Relaxed structures: P-4m2 InGaSb2(100) [zincblende (110)] on P3121 Se(10-10)

5 cells of InGaSb2(100) on 7 of Se(10-10), with [001] along [1-21-3]; the film is strained by +4.0% and +2.8% in the plane and −2.0% along its normal. The learned potential PET-MAD placed the film on the substrate, for up to three pairs of terminations. DFT then relaxed up to 6 Å on each side of the interface, with the rest of the substrate held and the rest of the film rigid, and the same atoms of each slab alone.

The interface (25 Ga, 25 In, 50 Sb and 126 Se atoms), relaxed in r2SCAN+rVV10:
226
Lattice="4.312 5.0312 0 -17.2478 15.0937 0 0 0 56" pbc="T T F"
Se -1.71 4.926 6.691
Se 2.602 4.926 6.691
Se -10.334 9.957 6.691
Se -6.022 9.957 6.691
Se -1.71 9.957 6.691
Se -14.646 14.988 6.691
Se -10.334 14.988 6.691
Se 1.185 1.598 7.471
Se -7.44 6.629 7.471
Se -3.127 6.629 7.471
Se 1.185 6.629 7.471
Se -11.751 11.66 7.471
Se -7.439 11.66 7.471
Se -11.751 16.691 7.471
Se -1.693 3.26 8.386
Se 2.619 3.26 8.386
Se -6.005 8.291 8.386
Se -1.692 8.291 8.386
Se -14.628 13.322 8.386
Se -10.316 13.322 8.386
Se -6.005 13.322 8.386
Se -3.856 5.018 10.571
Se 0.455 5.018 10.571
Se -8.168 10.05 10.571
Se -3.856 10.05 10.571
Se -16.792 15.081 10.571
Se -12.48 15.081 10.571
Se -8.168 15.081 10.571
Se -0.982 1.677 11.416
Se -5.294 6.708 11.416
Se -0.982 6.708 11.416
Se -9.606 11.739 11.416
Se -5.294 11.739 11.416
Se -13.918 16.771 11.416
Se -9.606 16.771 11.416
Se -3.821 3.354 12.267
Se 0.491 3.354 12.267
Se -8.133 8.385 12.267
Se -3.821 8.385 12.267
Se -12.445 13.417 12.267
Se -8.133 13.417 12.267
Se -12.445 18.448 12.267
Se -1.665 5.031 14.299
Se 2.647 5.031 14.299
Se -10.289 10.062 14.299
Se -5.977 10.062 14.299
Se -1.665 10.062 14.299
Se -14.601 15.094 14.299
Se -10.289 15.094 14.299
Se 1.174 1.677 15.15
Se -7.45 6.708 15.15
Se -3.138 6.708 15.15
Se 1.174 6.708 15.15
Se -11.762 11.739 15.15
Se -7.45 11.739 15.15
Se -11.762 16.771 15.15
Se -1.665 3.354 16.001
Se 2.647 3.354 16.001
Se -5.977 8.385 16.001
Se -1.665 8.385 16.001
Se -14.601 13.417 16.001
Se -10.289 13.417 16.001
Se -5.977 13.417 16.001
Se -3.821 5.031 18.034
Se 0.491 5.031 18.034
Se -8.133 10.062 18.034
Se -3.821 10.062 18.034
Se -16.757 15.094 18.034
Se -12.445 15.094 18.034
Se -8.133 15.094 18.034
Se -0.982 1.677 18.884
Se -5.294 6.708 18.884
Se -0.982 6.708 18.884
Se -9.606 11.739 18.884
Se -5.294 11.739 18.884
Se -13.918 16.771 18.884
Se -9.606 16.771 18.884
Se -3.821 3.354 19.735
Se 0.491 3.354 19.735
Se -8.133 8.385 19.735
Se -3.821 8.385 19.735
Se -12.445 13.417 19.735
Se -8.133 13.417 19.735
Se -12.445 18.448 19.735
Se -1.665 5.031 21.768
Se 2.647 5.031 21.768
Se -10.289 10.062 21.768
Se -5.977 10.062 21.768
Se -1.665 10.062 21.768
Se -14.601 15.094 21.768
Se -10.289 15.094 21.768
Se 1.145 1.67 22.563
Se 1.206 6.704 22.647
Se -7.472 6.758 22.578
Se -7.445 11.751 22.616
Se -11.818 16.729 22.609
Se -3.094 6.713 22.668
Se -11.717 11.737 22.692
Se -5.908 8.376 23.394
Se -1.555 8.378 23.425
Se -14.693 13.392 23.439
Se -1.697 3.381 23.494
Se 2.548 3.358 23.476
Se -10.283 13.448 23.487
Se -5.912 13.468 23.493
Se -8.366 10.118 25.175
Se -3.347 10.472 25.169
Se -12.441 19.65 25.69
Se -5.256 11.581 25.863
Se -13.037 14.648 26.141
Se -14.894 16.062 26.122
Se -4.184 5.684 26.299
Se -0.748 5.813 26.277
Se -5.061 7.766 26.74
Se -0.08 3.621 26.9
Se -8.581 8.549 26.89
Se 3.304 5.635 27.164
Se -2.998 8.989 27.161
Se -9.924 15.707 27.324
Se 0.632 7.356 27.383
Se -9.493 12.161 27.395
Se -7.26 13.087 27.403
Se -11.958 10.487 27.725
Se -12.795 17.532 28.134
Se -13.343 13.621 28.222
Se -3.988 5.038 28.591
Ga 3.133 4.16 29.085
Sb -6.455 9.81 29.16
Sb 0.467 3.997 29.402
Ga -0.172 6.609 29.529
Ga -3.867 9.47 29.581
Ga -10.305 15.37 29.698
Sb -2.809 6.948 29.817
Ga -7.019 12.306 29.843
Sb -12.914 15.635 29.8
Sb -9.624 12.832 29.905
In -7.321 8.569 31.538
In -0.617 2.49 31.626
Sb -2.578 10.752 31.608
Sb -13.075 19.828 31.561
Sb 0.874 7.735 31.712
Sb -9.452 16.848 31.726
In -11.007 11.355 31.809
Sb -5.855 13.703 31.751
In -14.6 14.576 31.839
In -4.078 5.463 31.89
Sb 0.574 3.87 33.808
Ga -3.592 9.585 33.828
Sb -6.285 9.868 33.838
Sb -9.71 12.909 33.834
Ga -10.49 15.551 33.849
Ga -13.976 18.632 33.831
Ga -0.136 6.501 33.868
Sb -2.825 6.939 33.932
Ga -6.991 12.508 33.866
Sb -13.214 15.98 33.87
In -0.572 2.48 36.03
In -4.022 5.499 36.03
Sb 0.889 7.721 36.03
In -7.471 8.518 36.03
Sb -2.561 10.74 36.03
In -10.921 11.537 36.03
Sb -6.01 13.759 36.03
In -14.37 14.555 36.03
Sb -9.46 16.778 36.03
Sb -12.909 19.796 36.03
Sb 0.6 3.869 38.207
Ga -0.141 6.519 38.208
Sb -2.849 6.888 38.207
Ga -3.59 9.537 38.208
Sb -6.299 9.906 38.207
Ga -7.04 12.556 38.208
Sb -9.748 12.925 38.207
Ga -10.489 15.575 38.208
Sb -13.198 15.944 38.207
Ga -13.939 18.593 38.208
In -0.572 2.48 40.384
In -4.022 5.499 40.384
Sb 0.889 7.721 40.384
In -7.471 8.518 40.384
Sb -2.561 10.74 40.384
In -10.921 11.537 40.384
Sb -6.01 13.759 40.384
In -14.37 14.555 40.384
Sb -9.46 16.778 40.384
Sb -12.909 19.796 40.384
Sb 0.6 3.869 42.561
Ga -0.141 6.519 42.562
Sb -2.849 6.888 42.561
Ga -3.59 9.537 42.562
Sb -6.299 9.906 42.561
Ga -7.04 12.556 42.562
Sb -9.748 12.925 42.561
Ga -10.489 15.575 42.562
Sb -13.198 15.944 42.561
Ga -13.939 18.593 42.562
In -0.572 2.48 44.739
In -4.022 5.499 44.739
Sb 0.889 7.721 44.739
In -7.471 8.518 44.739
Sb -2.561 10.74 44.739
In -10.921 11.537 44.739
Sb -6.01 13.759 44.739
In -14.37 14.555 44.739
Sb -9.46 16.778 44.739
Sb -12.909 19.796 44.739
Sb 0.64 3.91 46.913
Sb -2.81 6.929 46.913
Sb -6.259 9.948 46.913
Sb -9.709 12.967 46.913
Sb -13.158 15.985 46.913
Ga -0.113 6.543 46.958
Ga -3.562 9.561 46.958
Ga -7.012 12.58 46.958
Ga -10.461 15.599 46.958
Ga -13.911 18.617 46.958
In -0.857 2.148 48.498
In -4.306 5.167 48.498
In -7.756 8.185 48.498
In -11.205 11.204 48.498
In -14.655 14.223 48.498
Sb 0.785 7.603 49.24
Sb -2.664 10.622 49.24
Sb -6.114 13.64 49.24
Sb -9.564 16.659 49.24
Sb -13.013 19.678 49.24

The strained slab of P-4m2 InGaSb2(100) [zincblende (110)] alone (25 Ga, 25 In and 50 Sb atoms), relaxed in r2SCAN+rVV10:
100
Lattice="4.312 5.0312 0 -17.2478 15.0937 0 0 0 33.6" pbc="T T F"
Sb 0.567 3.631 6.795
Sb -2.884 6.649 6.795
Sb -6.333 9.668 6.793
Sb -9.782 12.686 6.794
Sb -13.231 15.705 6.794
Ga -0.393 6.021 7.63
Ga -3.842 9.04 7.63
Ga -7.291 12.059 7.63
Ga -10.741 15.078 7.63
Ga -14.19 18.096 7.63
In -0.502 2.357 9.122
In -3.952 5.376 9.122
In -7.402 8.394 9.121
In -10.851 11.413 9.122
In -14.3 14.432 9.122
Sb 0.962 7.603 9.279
Sb -2.488 10.622 9.279
Sb -5.938 13.641 9.278
Sb -9.387 16.659 9.278
Sb -12.836 19.678 9.279
Sb 0.631 3.703 11.38
Ga -0.102 6.359 11.434
Sb -2.818 6.722 11.38
Ga -3.552 9.378 11.434
Sb -6.268 9.74 11.379
Ga -7.001 12.397 11.434
Sb -9.718 12.759 11.379
Ga -10.451 15.415 11.434
Sb -13.167 15.778 11.38
Ga -13.9 18.434 11.434
In -0.528 2.334 13.589
In -3.978 5.352 13.589
Sb 0.932 7.575 13.589
In -7.428 8.371 13.589
Sb -2.517 10.593 13.589
In -10.877 11.39 13.589
Sb -5.967 13.612 13.589
In -14.327 14.409 13.589
Sb -9.416 16.631 13.589
Sb -12.866 19.649 13.589
Sb 0.644 3.722 15.766
Ga -0.097 6.372 15.767
Sb -2.806 6.741 15.766
Ga -3.547 9.39 15.767
Sb -6.255 9.759 15.766
Ga -6.996 12.409 15.767
Sb -9.705 12.778 15.766
Ga -10.446 15.428 15.767
Sb -13.154 15.797 15.766
Ga -13.896 18.447 15.767
In -0.528 2.334 17.943
In -3.978 5.352 17.943
Sb 0.932 7.575 17.943
In -7.428 8.371 17.943
Sb -2.517 10.593 17.943
In -10.877 11.39 17.943
Sb -5.967 13.612 17.943
In -14.327 14.409 17.943
Sb -9.416 16.631 17.943
Sb -12.866 19.649 17.943
Sb 0.644 3.722 20.12
Ga -0.097 6.372 20.121
Sb -2.806 6.741 20.12
Ga -3.547 9.39 20.121
Sb -6.255 9.759 20.12
Ga -6.996 12.409 20.121
Sb -9.705 12.778 20.12
Ga -10.446 15.428 20.121
Sb -13.154 15.797 20.12
Ga -13.896 18.447 20.121
In -0.528 2.334 22.298
In -3.978 5.352 22.298
Sb 0.932 7.575 22.298
In -7.428 8.371 22.298
Sb -2.517 10.593 22.298
In -10.877 11.39 22.298
Sb -5.967 13.612 22.298
In -14.327 14.409 22.298
Sb -9.416 16.631 22.298
Sb -12.866 19.649 22.298
Sb 0.683 3.764 24.472
Ga -0.069 6.396 24.517
Sb -2.766 6.782 24.472
Ga -3.519 9.414 24.517
Sb -6.216 9.801 24.472
Ga -6.968 12.433 24.517
Sb -9.665 12.82 24.472
Ga -10.418 15.452 24.517
Sb -13.115 15.838 24.472
Ga -13.867 18.471 24.517
In -0.813 2.001 26.057
In -4.263 5.02 26.057
In -7.712 8.039 26.057
In -11.162 11.057 26.057
In -14.611 14.076 26.057
Sb 0.829 7.456 26.799
Sb -2.621 10.475 26.799
Sb -6.07 13.494 26.799
Sb -9.52 16.512 26.799
Sb -12.97 19.531 26.799

The interface (25 Ga, 25 In, 50 Sb and 126 Se atoms), relaxed in r2SCAN+rVV10:
226
Lattice="4.312 5.0312 0 -17.2478 15.0937 0 0 0 56" pbc="T T F"
Se -1.71 4.926 6.541
Se 2.602 4.926 6.541
Se -10.334 9.957 6.541
Se -6.022 9.957 6.541
Se -1.71 9.957 6.541
Se -14.646 14.988 6.541
Se -10.334 14.988 6.541
Se 1.185 1.598 7.32
Se -7.44 6.629 7.32
Se -3.127 6.629 7.32
Se 1.185 6.629 7.32
Se -11.751 11.66 7.32
Se -7.439 11.66 7.32
Se -11.751 16.691 7.32
Se -1.693 3.26 8.235
Se 2.619 3.26 8.235
Se -6.005 8.291 8.235
Se -1.692 8.291 8.235
Se -14.628 13.322 8.235
Se -10.316 13.322 8.235
Se -6.005 13.322 8.235
Se -3.856 5.018 10.42
Se 0.455 5.018 10.42
Se -8.168 10.05 10.42
Se -3.856 10.05 10.42
Se -16.792 15.081 10.42
Se -12.48 15.081 10.42
Se -8.168 15.081 10.42
Se -0.982 1.677 11.265
Se -5.294 6.708 11.265
Se -0.982 6.708 11.265
Se -9.606 11.739 11.265
Se -5.294 11.739 11.265
Se -13.918 16.771 11.265
Se -9.606 16.771 11.265
Se -3.821 3.354 12.116
Se 0.491 3.354 12.116
Se -8.133 8.385 12.116
Se -3.821 8.385 12.116
Se -12.445 13.417 12.116
Se -8.133 13.417 12.116
Se -12.445 18.448 12.116
Se -1.665 5.031 14.148
Se 2.647 5.031 14.148
Se -10.289 10.062 14.148
Se -5.977 10.062 14.148
Se -1.665 10.062 14.148
Se -14.601 15.094 14.148
Se -10.289 15.094 14.148
Se 1.174 1.677 14.999
Se -7.45 6.708 14.999
Se -3.138 6.708 14.999
Se 1.174 6.708 14.999
Se -11.762 11.739 14.999
Se -7.45 11.739 14.999
Se -11.762 16.771 14.999
Se -1.665 3.354 15.85
Se 2.647 3.354 15.85
Se -5.977 8.385 15.85
Se -1.665 8.385 15.85
Se -14.601 13.417 15.85
Se -10.289 13.417 15.85
Se -5.977 13.417 15.85
Se -3.821 5.031 17.883
Se 0.491 5.031 17.883
Se -8.133 10.062 17.883
Se -3.821 10.062 17.883
Se -16.757 15.094 17.883
Se -12.445 15.094 17.883
Se -8.133 15.094 17.883
Se -0.982 1.677 18.733
Se -5.294 6.708 18.733
Se -0.982 6.708 18.733
Se -9.606 11.739 18.733
Se -5.294 11.739 18.733
Se -13.918 16.771 18.733
Se -9.606 16.771 18.733
Se -3.821 3.354 19.584
Se 0.491 3.354 19.584
Se -8.133 8.385 19.584
Se -3.821 8.385 19.584
Se -12.445 13.417 19.584
Se -8.133 13.417 19.584
Se -12.445 18.448 19.584
Se -1.665 5.031 21.617
Se 2.647 5.031 21.617
Se -10.289 10.062 21.617
Se -5.977 10.062 21.617
Se -1.665 10.062 21.617
Se -14.601 15.094 21.617
Se -10.289 15.094 21.617
Se -7.446 6.738 22.423
Se 1.206 6.732 22.407
Se 1.133 1.652 22.467
Se -3.082 6.71 22.541
Se -11.768 11.745 22.457
Se -7.473 11.716 22.483
Se -11.779 16.779 22.451
Se -1.702 3.373 23.346
Se -5.962 8.393 23.294
Se -1.615 8.409 23.335
Se -14.63 13.427 23.32
Se -10.259 13.409 23.296
Se -5.988 13.402 23.306
Se 2.549 3.356 23.351
Se -12.424 15.103 25.181
Se -8.088 15.071 25.157
Se -3.635 10.472 25.282
Se -8.204 9.936 25.46
Se -17.186 15.042 25.531
Se 0.573 5.148 25.619
Se -9.665 11.705 25.998
Se -5.469 11.695 26.089
Se -14.049 16.576 26.146
Se -9.51 16.732 26.148
Se -3.951 5.491 26.204
Se 2.659 6.292 26.394
Se -5.079 7.44 26.651
Se -0.452 6.877 26.794
Se -12.306 13.374 26.835
Se -8.238 13.418 26.875
Se -3.203 8.923 27.066
Se -12.706 18.283 27.141
Se -8.576 8.407 27.244
Se 0.623 1.974 27.955
Se -3.771 4.637 28.421
In -0.158 6.345 29.351
Sb -6.733 9.672 29.49
Sb -13.558 15.495 29.51
Sb -10.171 12.541 29.621
In -3.975 9.358 29.729
Sb 0.609 3.648 29.818
Sb -2.958 6.608 29.919
In -13.852 18.259 29.907
In -7.449 12.295 30.176
In -10.866 15.195 30.22
Sb 0.973 7.748 31.649
Sb -2.487 10.82 31.681
Ga -7.508 8.486 31.751
Sb -5.905 13.916 31.823
Sb -17.02 14.936 31.805
Sb -9.366 16.95 31.806
Ga -0.625 2.441 31.856
Ga -4.112 5.33 31.942
Ga -10.994 11.508 31.902
Ga -14.333 14.601 31.881
In -0.188 6.437 33.927
In -3.66 9.471 33.936
In -13.988 18.546 33.941
Sb 0.397 3.632 34.026
Sb -3.057 6.641 34.028
Sb -6.516 9.628 33.984
In -7.098 12.448 33.982
In -10.539 15.505 33.98
Sb -9.95 12.691 34.05
Sb -13.375 15.739 34.073
Ga -0.642 2.408 36.172
Ga -4.092 5.427 36.172
Sb 0.962 7.809 36.171
Ga -7.541 8.446 36.172
Sb -2.488 10.827 36.171
Ga -10.991 11.464 36.172
Sb -5.938 13.846 36.171
Ga -14.44 14.483 36.172
Sb -9.387 16.865 36.171
Sb -12.837 19.883 36.171
Sb 0.388 3.611 38.349
In -0.211 6.42 38.349
Sb -3.062 6.63 38.349
In -3.66 9.439 38.349
Sb -6.511 9.649 38.349
In -7.11 12.458 38.349
Sb -9.961 12.667 38.349
In -10.559 15.476 38.349
Sb -13.411 15.686 38.349
In -14.009 18.495 38.349
Ga -0.642 2.408 40.527
Ga -4.092 5.427 40.527
Sb 0.962 7.809 40.526
Ga -7.541 8.446 40.527
Sb -2.488 10.827 40.526
Ga -10.991 11.464 40.527
Sb -5.938 13.846 40.526
Ga -14.44 14.483 40.527
Sb -9.387 16.865 40.526
Sb -12.837 19.883 40.526
Sb 0.388 3.611 42.703
In -0.211 6.42 42.703
Sb -3.062 6.63 42.703
In -3.66 9.439 42.703
Sb -6.511 9.649 42.703
In -7.11 12.458 42.703
Sb -9.961 12.667 42.703
In -10.559 15.476 42.703
Sb -13.411 15.686 42.703
In -14.009 18.495 42.703
Ga -0.642 2.408 44.881
Ga -4.092 5.427 44.881
Sb 0.962 7.809 44.88
Ga -7.541 8.446 44.881
Sb -2.488 10.827 44.88
Ga -10.991 11.464 44.881
Sb -5.938 13.846 44.88
Ga -14.44 14.483 44.881
Sb -9.387 16.865 44.88
Sb -12.837 19.883 44.88
Sb 0.43 3.658 47.012
Sb -3.019 6.676 47.012
Sb -6.469 9.695 47.012
Sb -9.919 12.714 47.012
Sb -13.368 15.733 47.012
In -0.166 6.466 47.149
In -3.616 9.484 47.149
In -7.065 12.503 47.149
In -10.515 15.522 47.149
In -13.964 18.541 47.149
Ga -0.917 2.081 48.653
Ga -4.367 5.1 48.653
Ga -7.816 8.119 48.653
Ga -11.266 11.137 48.653
Ga -14.716 14.156 48.653
Sb 0.895 7.732 49.479
Sb -2.554 10.751 49.479
Sb -6.004 13.77 49.479
Sb -9.453 16.789 49.479
Sb -12.903 19.807 49.479

The strained slab of P-4m2 InGaSb2(100) [zincblende (110)] alone (25 Ga, 25 In and 50 Sb atoms), relaxed in r2SCAN+rVV10:
100
Lattice="4.312 5.0312 0 -17.2478 15.0937 0 0 0 33.6" pbc="T T F"
Sb 0.233 3.499 6.812
Sb -3.217 6.517 6.812
Sb -6.667 9.536 6.812
Sb -10.117 12.554 6.812
Sb -13.566 15.573 6.812
In -0.535 6.106 7.531
In -3.985 9.124 7.531
In -7.434 12.143 7.531
In -10.884 15.162 7.531
In -14.333 18.181 7.531
Ga -0.648 2.462 9.104
Ga -4.099 5.48 9.104
Sb 0.957 7.867 9.107
Ga -7.548 8.499 9.104
Sb -2.493 10.886 9.107
Ga -10.998 11.518 9.104
Sb -5.943 13.904 9.107
Ga -14.447 14.536 9.104
Sb -9.392 16.923 9.107
Sb -12.842 19.942 9.107
Sb 0.346 3.628 11.32
In -0.243 6.448 11.299
Sb -3.104 6.646 11.32
In -3.693 9.466 11.3
Sb -6.554 9.665 11.32
In -7.142 12.485 11.3
Sb -10.003 12.684 11.32
In -10.592 15.503 11.3
Sb -13.453 15.703 11.32
In -14.041 18.522 11.299
Ga -0.683 2.432 13.489
Ga -4.133 5.45 13.489
Sb 0.92 7.832 13.489
Ga -7.582 8.469 13.489
Sb -2.529 10.85 13.489
Ga -11.032 11.488 13.489
Sb -5.979 13.869 13.489
Ga -14.481 14.507 13.489
Sb -9.428 16.888 13.489
Sb -12.878 19.907 13.489
Sb 0.346 3.634 15.666
In -0.252 6.443 15.666
Sb -3.103 6.653 15.666
In -3.701 9.462 15.666
Sb -6.553 9.672 15.666
In -7.151 12.481 15.666
Sb -10.002 12.691 15.666
In -10.601 15.5 15.666
Sb -13.452 15.709 15.666
In -14.05 18.518 15.666
Ga -0.683 2.432 17.844
Ga -4.133 5.45 17.844
Sb 0.92 7.832 17.843
Ga -7.582 8.469 17.844
Sb -2.529 10.85 17.843
Ga -11.032 11.488 17.844
Sb -5.979 13.869 17.843
Ga -14.481 14.507 17.844
Sb -9.428 16.888 17.843
Sb -12.878 19.907 17.843
Sb 0.346 3.634 20.02
In -0.252 6.443 20.02
Sb -3.103 6.653 20.02
In -3.701 9.462 20.02
Sb -6.553 9.672 20.02
In -7.151 12.481 20.02
Sb -10.002 12.691 20.02
In -10.601 15.5 20.02
Sb -13.452 15.709 20.02
In -14.05 18.518 20.02
Ga -0.683 2.432 22.198
Ga -4.133 5.45 22.198
Sb 0.92 7.832 22.197
Ga -7.582 8.469 22.198
Sb -2.529 10.85 22.197
Ga -11.032 11.488 22.198
Sb -5.979 13.869 22.197
Ga -14.481 14.507 22.198
Sb -9.428 16.888 22.197
Sb -12.878 19.907 22.197
Sb 0.389 3.681 24.33
Sb -3.061 6.699 24.33
Sb -6.51 9.718 24.33
Sb -9.96 12.737 24.33
Sb -13.409 15.756 24.33
In -0.207 6.489 24.466
In -3.657 9.508 24.466
In -7.106 12.526 24.466
In -10.556 15.545 24.466
In -14.005 18.564 24.466
Ga -0.958 2.104 25.97
Ga -4.408 5.123 25.97
Ga -7.858 8.142 25.97
Ga -11.307 11.161 25.97
Ga -14.757 14.179 25.97
Sb 0.854 7.756 26.796
Sb -2.595 10.774 26.796
Sb -6.045 13.793 26.796
Sb -9.495 16.812 26.796
Sb -12.944 19.831 26.796
